Relaxed surfaces of BaCa9Ir20 (P-3m1)

Miller indices refer to the conventional cell with roughly a = 5.3 Å, c = 43.9 Å. A slab's termination, or an adsorbate's site, needn't be the most stable one. Unless it was free, the lattice is the bulk crystal's, which may come from another functional.

A (0001) slab with BaCa9Ir19 beyond the crystal's formula (Ba4Ca36Ir79), relaxed in r2SCAN:
119
Lattice="5.3246 0 0 -2.6623 4.6112 0 0 0 102.3147" pbc="T T F"
Ba 0 3.074 7.759
Ir 1.358 0.784 9.712
Ir 3.967 0.784 9.712
Ir 2.662 3.044 9.712
Ca 0 3.074 11.217
Ir 0 0 11.837
Ca 2.662 1.537 12.391
Ir 0 1.569 14.009
Ir -1.303 3.827 14.009
Ir 1.303 3.827 14.009
Ca 2.662 1.537 15.576
Ir 0 0 16.182
Ca 0 3.074 16.773
Ir 1.36 0.785 18.352
Ir 3.964 0.785 18.352
Ir 2.662 3.04 18.352
Ca 0 3.074 19.927
Ir 0 0 20.527
Ca 2.662 1.537 21.124
Ir 0 1.572 22.699
Ir -1.301 3.825 22.699
Ir 1.301 3.825 22.699
Ca 2.662 1.537 24.275
Ir 0 0 24.872
Ca 0 3.074 25.468
Ir 1.361 0.786 27.045
Ir 3.963 0.786 27.045
Ir 2.662 3.039 27.045
Ca 0 3.074 28.62
Ir 0 0 29.216
Ca 2.662 1.537 29.813
Ir 0 1.572 31.389
Ir -1.301 3.825 31.389
Ir 1.301 3.825 31.389
Ca 2.662 1.537 32.965
Ir 0 0 33.561
Ca 0 3.074 34.158
Ir 1.361 0.786 35.733
Ir 3.963 0.786 35.733
Ir 2.662 3.039 35.733
Ca 0 3.074 37.31
Ir 0 0 37.906
Ca 2.662 1.537 38.503
Ir 0 1.571 40.078
Ir -1.302 3.826 40.078
Ir 1.302 3.826 40.078
Ca 2.662 1.537 41.656
Ir 0 0 42.252
Ca 0 3.074 42.849
Ir 1.361 0.786 44.427
Ir 3.964 0.786 44.427
Ir 2.662 3.04 44.427
Ca 0 3.074 45.998
Ir 0 0 46.591
Ca 2.662 1.537 47.223
Ir 0 1.563 48.745
Ir -1.309 3.83 48.745
Ir 1.309 3.83 48.745
Ba 2.662 1.537 50.546
Ir 0 0 51.157
Ba 0 3.074 51.768
Ir 1.354 0.781 53.57
Ir 3.971 0.781 53.57
Ir 2.662 3.048 53.57
Ca 0 3.074 55.091
Ir 0 0 55.724
Ca 2.662 1.537 56.317
Ir 0 1.571 57.888
Ir -1.301 3.825 57.888
Ir 1.301 3.825 57.888
Ca 2.662 1.537 59.466
Ir 0 0 60.063
Ca 0 3.074 60.659
Ir 1.361 0.786 62.237
Ir 3.964 0.786 62.237
Ir 2.662 3.04 62.237
Ca 0 3.074 63.812
Ir 0 0 64.408
Ca 2.662 1.537 65.004
Ir 0 1.572 66.582
Ir -1.301 3.825 66.582
Ir 1.301 3.825 66.582
Ca 2.662 1.537 68.157
Ir 0 0 68.753
Ca 0 3.074 69.349
Ir 1.361 0.786 70.926
Ir 3.963 0.786 70.926
Ir 2.662 3.039 70.926
Ca 0 3.074 72.502
Ir 0 0 73.098
Ca 2.662 1.537 73.694
Ir 0 1.572 75.27
Ir -1.301 3.825 75.27
Ir 1.301 3.825 75.27
Ca 2.662 1.537 76.847
Ir 0 0 77.443
Ca 0 3.074 78.04
Ir 1.361 0.786 79.615
Ir 3.964 0.786 79.615
Ir 2.662 3.04 79.615
Ca 0 3.074 81.191
Ir 0 0 81.788
Ca 2.662 1.537 82.387
Ir 0 1.571 83.962
Ir -1.302 3.826 83.962
Ir 1.302 3.826 83.962
Ca 2.662 1.537 85.542
Ir 0 0 86.132
Ca 0 3.074 86.739
Ir 1.359 0.785 88.305
Ir 3.966 0.785 88.305
Ir 2.662 3.042 88.305
Ca 0 3.074 89.924
Ir 0 0 90.478
Ca 2.662 1.537 91.098
Ir 0 1.568 92.602
Ir -1.305 3.827 92.602
Ir 1.305 3.827 92.602
Ba 2.662 1.537 94.556

A (0001) slab with BaCa5Ir11 beyond the crystal's formula (Ba4Ca32Ir71), relaxed in r2SCAN:
107
Lattice="5.3246 0 0 -2.6623 4.6112 0 0 0 93.2217" pbc="T T F"
Ba 2.662 1.537 7.563
Ir 0 1.568 9.517
Ir -1.305 3.827 9.517
Ir 1.305 3.827 9.517
Ca 2.662 1.537 11.022
Ir 0 0 11.642
Ca 0 3.074 12.196
Ir 1.359 0.784 13.814
Ir 3.966 0.784 13.814
Ir 2.662 3.042 13.814
Ca 0 3.074 15.379
Ir 0 0 15.986
Ca 2.662 1.537 16.576
Ir 0 1.571 18.156
Ir -1.302 3.826 18.156
Ir 1.302 3.826 18.156
Ca 2.662 1.537 19.731
Ir 0 0 20.33
Ca 0 3.074 20.926
Ir 1.361 0.786 22.502
Ir 3.964 0.786 22.502
Ir 2.662 3.04 22.502
Ca 0 3.074 24.077
Ir 0 0 24.674
Ca 2.662 1.537 25.27
Ir 0 1.572 26.846
Ir -1.301 3.825 26.846
Ir 1.301 3.825 26.846
Ca 2.662 1.537 28.422
Ir 0 0 29.018
Ca 0 3.074 29.614
Ir 1.361 0.786 31.189
Ir 3.963 0.786 31.189
Ir 2.662 3.039 31.189
Ca 0 3.074 32.766
Ir 0 0 33.362
Ca 2.662 1.537 33.959
Ir 0 1.571 35.533
Ir -1.302 3.826 35.533
Ir 1.302 3.826 35.533
Ca 2.662 1.537 37.111
Ir 0 0 37.707
Ca 0 3.074 38.304
Ir 1.361 0.786 39.881
Ir 3.964 0.786 39.881
Ir 2.662 3.04 39.881
Ca 0 3.074 41.452
Ir 0 0 42.045
Ca 2.662 1.537 42.677
Ir 0 1.563 44.199
Ir -1.309 3.83 44.199
Ir 1.309 3.83 44.199
Ba 2.662 1.537 46
Ir 0 0 46.611
Ba 0 3.074 47.222
Ir 1.353 0.781 49.023
Ir 3.971 0.781 49.023
Ir 2.662 3.048 49.023
Ca 0 3.074 50.544
Ir 0 0 51.176
Ca 2.662 1.537 51.769
Ir 0 1.571 53.34
Ir -1.301 3.826 53.34
Ir 1.301 3.826 53.34
Ca 2.662 1.537 54.918
Ir 0 0 55.515
Ca 0 3.074 56.11
Ir 1.361 0.786 57.688
Ir 3.964 0.786 57.688
Ir 2.662 3.04 57.688
Ca 0 3.074 59.263
Ir 0 0 59.86
Ca 2.662 1.537 60.455
Ir 0 1.572 62.032
Ir -1.301 3.825 62.032
Ir 1.301 3.825 62.032
Ca 2.662 1.537 63.608
Ir 0 0 64.204
Ca 0 3.074 64.8
Ir 1.361 0.786 66.375
Ir 3.963 0.786 66.375
Ir 2.662 3.039 66.375
Ca 0 3.074 67.952
Ir 0 0 68.548
Ca 2.662 1.537 69.145
Ir 0 1.572 70.72
Ir -1.301 3.825 70.72
Ir 1.301 3.825 70.72
Ca 2.662 1.537 72.295
Ir 0 0 72.892
Ca 0 3.074 73.491
Ir 1.36 0.785 75.066
Ir 3.964 0.785 75.066
Ir 2.662 3.04 75.066
Ca 0 3.074 76.645
Ir 0 0 77.235
Ca 2.662 1.537 77.842
Ir 0 1.569 79.408
Ir -1.304 3.827 79.408
Ir 1.304 3.827 79.408
Ca 2.662 1.537 81.026
Ir 0 0 81.58
Ca 0 3.074 82.2
Ir 1.358 0.784 83.704
Ir 3.967 0.784 83.704
Ir 2.662 3.043 83.704
Ba 0 3.074 85.659
